Relaxed structures: TiAl3

In TiAl3, one Ti atom in 8 was replaced by Co, Cu or Pd. All runs used one cell of 32 atoms, in which the atoms and the lattice relaxed.

Co substituting for Ti in TiAl3 (Pm-3m), 1 in 8, relaxed in r2SCAN:
{"group": "P4mm", "cell": {"a": 7.871, "c": 7.934}, "sites": [["Al", "4d", 0.2423, 0.2423, 0.0025], ["Al", "4d", 0.2492, 0.2492, 0.5017], ["Al", "4e", 0, 0.245, 0.2506], ["Al", "4e", 0, 0.251, 0.752], ["Al", "4f", 0.247, 0.5, 0.25], ["Al", "4f", 0.2488, 0.5, 0.7564], ["Co", "1a", 0, 0, 0.9214], ["Ti", "1a", 0, 0, 0.5036], ["Ti", "1b", 0.5, 0.5, 0.0045], ["Ti", "1b", 0.5, 0.5, 0.5025], ["Ti", "2c", 0, 0.5, 0.0041], ["Ti", "2c", 0, 0.5, 0.5041]]}

Co substituting for Ti in TiAl3 (Pm-3m), 1 in 8, relaxed in PBEsol:
{"group": "P4mm", "cell": {"a": 7.857, "c": 7.926}, "sites": [["Al", "4d", 0.2416, 0.2416, 0.0026], ["Al", "4d", 0.2495, 0.2495, 0.5018], ["Al", "4e", 0, 0.245, 0.2508], ["Al", "4e", 0, 0.2517, 0.7513], ["Al", "4f", 0.2471, 0.5, 0.2502], ["Al", "4f", 0.249, 0.5, 0.7568], ["Co", "1a", 0, 0, 0.9189], ["Ti", "1a", 0, 0, 0.5034], ["Ti", "1b", 0.5, 0.5, 0.0048], ["Ti", "1b", 0.5, 0.5, 0.5024], ["Ti", "2c", 0, 0.5, 0.0047], ["Ti", "2c", 0, 0.5, 0.5042]]}

Co substituting for Ti in TiAl3 (Pm-3m), 1 in 8, relaxed in r2SCAN+rVV10:
{"group": "P4mm", "cell": {"a": 7.86, "c": 7.921}, "sites": [["Al", "4d", 0.2423, 0.2423, 0.0025], ["Al", "4d", 0.2491, 0.2491, 0.5016], ["Al", "4e", 0, 0.2449, 0.2504], ["Al", "4e", 0, 0.2509, 0.7521], ["Al", "4f", 0.247, 0.5, 0.25], ["Al", "4f", 0.2488, 0.5, 0.7563], ["Co", "1a", 0, 0, 0.9231], ["Ti", "1a", 0, 0, 0.5038], ["Ti", "1b", 0.5, 0.5, 0.0044], ["Ti", "1b", 0.5, 0.5, 0.5023], ["Ti", "2c", 0, 0.5, 0.004], ["Ti", "2c", 0, 0.5, 0.5039]]}

Co substituting for Ti in TiAl3 (Pm-3m), 1 in 8, relaxed in HSE06:
{"group": "P4mm", "cell": {"a": 7.87, "c": 7.956}, "sites": [["Al", "4d", 0.2412, 0.2412, 0.0031], ["Al", "4d", 0.2498, 0.2498, 0.5021], ["Al", "4e", 0, 0.2458, 0.2524], ["Al", "4e", 0, 0.2517, 0.7506], ["Al", "4f", 0.247, 0.5, 0.2502], ["Al", "4f", 0.2488, 0.5, 0.7576], ["Co", "1a", 0, 0, 0.9072], ["Ti", "1a", 0, 0, 0.5021], ["Ti", "1b", 0.5, 0.5, 0.005], ["Ti", "1b", 0.5, 0.5, 0.5026], ["Ti", "2c", 0, 0.5, 0.0048], ["Ti", "2c", 0, 0.5, 0.505]]}

Cu substituting for Ti in TiAl3 (Pm-3m), 1 in 8, relaxed in r2SCAN:
{"group": "Pm-3m", "cell": {"a": 7.903}, "sites": [["Al", "12i", 0, 0.2472, 0.2472], ["Al", "12j", 0.2476, 0.2476, 0.5], ["Cu", "1a", 0, 0, 0], ["Ti", "1b", 0.5, 0.5, 0.5], ["Ti", "3c", 0, 0.5, 0.5], ["Ti", "3d", 0, 0, 0.5]]}

Cu substituting for Ti in TiAl3 (Pm-3m), 1 in 8, relaxed in PBEsol:
{"group": "Pm-3m", "cell": {"a": 7.891}, "sites": [["Al", "12i", 0, 0.2471, 0.2471], ["Al", "12j", 0.2478, 0.2478, 0.5], ["Cu", "1a", 0, 0, 0], ["Ti", "1b", 0.5, 0.5, 0.5], ["Ti", "3c", 0, 0.5, 0.5], ["Ti", "3d", 0, 0, 0.5]]}

Cu substituting for Ti in TiAl3 (Pm-3m), 1 in 8, relaxed in r2SCAN+rVV10:
{"group": "Pm-3m", "cell": {"a": 7.892}, "sites": [["Al", "12i", 0, 0.2472, 0.2472], ["Al", "12j", 0.2476, 0.2476, 0.5], ["Cu", "1a", 0, 0, 0], ["Ti", "1b", 0.5, 0.5, 0.5], ["Ti", "3c", 0, 0.5, 0.5], ["Ti", "3d", 0, 0, 0.5]]}

Cu substituting for Ti in TiAl3 (Pm-3m), 1 in 8, relaxed in HSE06:
{"group": "Pm-3m", "cell": {"a": 7.911}, "sites": [["Al", "12i", 0, 0.2479, 0.2479], ["Al", "12j", 0.2474, 0.2474, 0.5], ["Cu", "1a", 0, 0, 0], ["Ti", "1b", 0.5, 0.5, 0.5], ["Ti", "3c", 0, 0.5, 0.5], ["Ti", "3d", 0, 0, 0.5]]}

Pd substituting for Ti in TiAl3 (Pm-3m), 1 in 8, relaxed in r2SCAN:
{"group": "Pm-3m", "cell": {"a": 7.91}, "sites": [["Al", "12i", 0, 0.2492, 0.2492], ["Al", "12j", 0.2479, 0.2479, 0.5], ["Pd", "1a", 0, 0, 0], ["Ti", "1b", 0.5, 0.5, 0.5], ["Ti", "3c", 0, 0.5, 0.5], ["Ti", "3d", 0, 0, 0.5]]}

Pd substituting for Ti in TiAl3 (Pm-3m), 1 in 8, relaxed in PBEsol:
{"group": "Pm-3m", "cell": {"a": 7.896}, "sites": [["Al", "12i", 0, 0.2491, 0.2491], ["Al", "12j", 0.248, 0.248, 0.5], ["Pd", "1a", 0, 0, 0], ["Ti", "1b", 0.5, 0.5, 0.5], ["Ti", "3c", 0, 0.5, 0.5], ["Ti", "3d", 0, 0, 0.5]]}

Pd substituting for Ti in TiAl3 (Pm-3m), 1 in 8, relaxed in r2SCAN+rVV10:
{"group": "Pm-3m", "cell": {"a": 7.899}, "sites": [["Al", "12i", 0, 0.2492, 0.2492], ["Al", "12j", 0.2479, 0.2479, 0.5], ["Pd", "1a", 0, 0, 0], ["Ti", "1b", 0.5, 0.5, 0.5], ["Ti", "3c", 0, 0.5, 0.5], ["Ti", "3d", 0, 0, 0.5]]}

Pd substituting for Ti in TiAl3 (Pm-3m), 1 in 8, relaxed in HSE06:
{"group": "Pm-3m", "cell": {"a": 7.914}, "sites": [["Al", "12i", 0, 0.2496, 0.2496], ["Al", "12j", 0.2477, 0.2477, 0.5], ["Pd", "1a", 0, 0, 0], ["Ti", "1b", 0.5, 0.5, 0.5], ["Ti", "3c", 0, 0.5, 0.5], ["Ti", "3d", 0, 0, 0.5]]}
